Relaxed surfaces of Li2Zn2W2O9 (P-3c1)

Miller indices refer to the conventional cell with roughly a = 5.2 Å, c = 14.4 Å. A slab's termination, or an adsorbate's site, needn't be the most stable one. Unless it was free, the lattice is the bulk crystal's, which may come from another functional.

A (0001) slab (4 Li, 18 O, 4 W and 4 Zn atoms), relaxed in r2SCAN:
30
Lattice="5.1418 0 0 -2.5709 4.4529 0 0 0 28.4432" pbc="T T F"
Li 0 2.969 7.938
O 3.51 0.072 8.414
O 0.878 1.377 8.414
O 3.324 3.004 8.414
W 0 0 9.146
Zn 2.571 1.484 9.821
O 1.456 0.007 10.685
O 4.408 1.257 10.685
O 1.849 3.189 10.685
Zn 0 2.969 11.473
W 0 0 12.239
O 0.707 1.472 12.978
O -1.649 3.104 12.978
O 0.942 4.329 12.978
Li 2.571 1.484 14.002
Li 0 2.969 14.441
O 1.629 0.124 15.465
O 4.22 1.348 15.465
O 1.864 2.981 15.465
W 0 0 16.204
Zn 2.571 1.484 16.971
O 0.722 1.264 17.758
O -1.837 3.196 17.758
O 1.115 4.446 17.758
Zn 0 2.969 18.622
W 0 0 19.297
O -0.753 1.449 20.03
O 1.693 3.076 20.03
O -0.94 4.381 20.03
Li 2.571 1.484 20.505
